Relaxed crystal structures

MoSeS (P-3m1), relaxed in rev-vdW-DF2:
{"group": "P-3m1", "cell": {"a": 3.239, "c": 12.797}, "sites": [["Mo", "2c", 0, 0, 0.2367], ["Se", "2d", "1/3", "2/3", 0.3703], ["S", "2d", "1/3", "2/3", 0.117]]}

CsRbS (Pnma), relaxed in rev-vdW-DF2:
{"group": "Pnma", "cell": {"a": 8.508, "b": 5.219, "c": 9.888}, "sites": [["Cs", "4c", 0.0239, 0.25, 0.8223], ["Rb", "4c", 0.1479, 0.25, 0.4252], ["S", "4c", 0.2615, 0.25, 0.1093]]}

CsNaS (P63/mmc), relaxed in rev-vdW-DF2:
{"group": "P6_3/mmc", "cell": {"a": 4.751, "c": 9.742}, "sites": [["Cs", "2a", 0, 0, 0], ["Na", "2d", "1/3", "2/3", 0.75], ["S", "2c", "1/3", "2/3", 0.25]]}

CsAgS (P4/nmm), relaxed in rev-vdW-DF2:
{"group": "P4/nmm", "origin": 2, "cell": {"a": 4.481, "c": 8.151}, "sites": [["Cs", "2c", 0.25, 0.25, 0.3449], ["Ag", "2a", 0.75, 0.25, 0], ["S", "2c", 0.25, 0.25, 0.8136]]}

KAgS (P4/nmm), relaxed in rev-vdW-DF2:
{"group": "P4/nmm", "origin": 2, "cell": {"a": 4.312, "c": 7.496}, "sites": [["K", "2c", 0.25, 0.25, 0.3453], ["Ag", "2a", 0.75, 0.25, 0], ["S", "2c", 0.25, 0.25, 0.7798]]}

CsCuS (Cmcm), relaxed in rev-vdW-DF2:
{"group": "Cmcm", "cell": {"a": 7.036, "b": 8.581, "c": 6.184}, "sites": [["Cs", "4c", 0, 0.3678, 0.25], ["Cu", "4a", 0, 0, 0], ["S", "4c", 0, 0.8248, 0.25]]}

CsCuS (Cmcm), relaxed in rev-vdW-DF2:
{"group": "Cmcm", "cell": {"a": 5.24, "b": 14.874, "c": 5.093}, "sites": [["Cs", "4c", 0, 0.3516, 0.25], ["Cu", "4a", 0, 0, 0], ["S", "4c", 0, 0.1175, 0.25]]}

FrRbS (Pnma), relaxed in rev-vdW-DF2:
{"group": "Pnma", "cell": {"a": 8.669, "b": 5.271, "c": 9.901}, "sites": [["Fr", "4c", 0.0245, 0.25, 0.8235], ["Rb", "4c", 0.147, 0.25, 0.4259], ["S", "4c", 0.268, 0.25, 0.1104]]}

FrCsS (Pnma), relaxed in rev-vdW-DF2:
{"group": "Pnma", "cell": {"a": 8.499, "b": 5.442, "c": 10.58}, "sites": [["Cs", "4c", 0.0224, 0.25, 0.8277], ["Fr", "4c", 0.1479, 0.25, 0.4248], ["S", "4c", 0.2356, 0.25, 0.1076]]}

FrCsS (P4/nmm), relaxed in rev-vdW-DF2:
{"group": "P4/nmm", "origin": 2, "cell": {"a": 5.774, "c": 8.154}, "sites": [["Fr", "2a", 0.75, 0.25, 0], ["Cs", "2b", 0.75, 0.25, 0.5], ["S", "2c", 0.25, 0.25, 0.2558]]}

FrRbS (R-3m), relaxed in rev-vdW-DF2:
{"group": "R-3m", "cell": {"a": 5.612, "c": 28.136}, "sites": [["Fr", "6c", 0, 0, 0.1238], ["Rb", "6c", 0, 0, 0.3731], ["S", "6c", 0, 0, 0.2559]]}

FrRbS (P-62m), relaxed in rev-vdW-DF2:
{"group": "P-62m", "cell": {"a": 8.65, "c": 5.221}, "sites": [["Fr", "3g", 0.5852, 0, 0.5], ["Rb", "3f", 0.256, 0, 0], ["S", "2c", "1/3", "2/3", 0], ["S", "1b", 0, 0, 0.5]]}

FrRbS (P63/mmc), relaxed in rev-vdW-DF2:
{"group": "P6_3/mmc", "cell": {"a": 5.636, "c": 7.863}, "sites": [["Fr", "2a", 0, 0, 0], ["Rb", "2d", "1/3", "2/3", 0.75], ["S", "2c", "1/3", "2/3", 0.25]]}
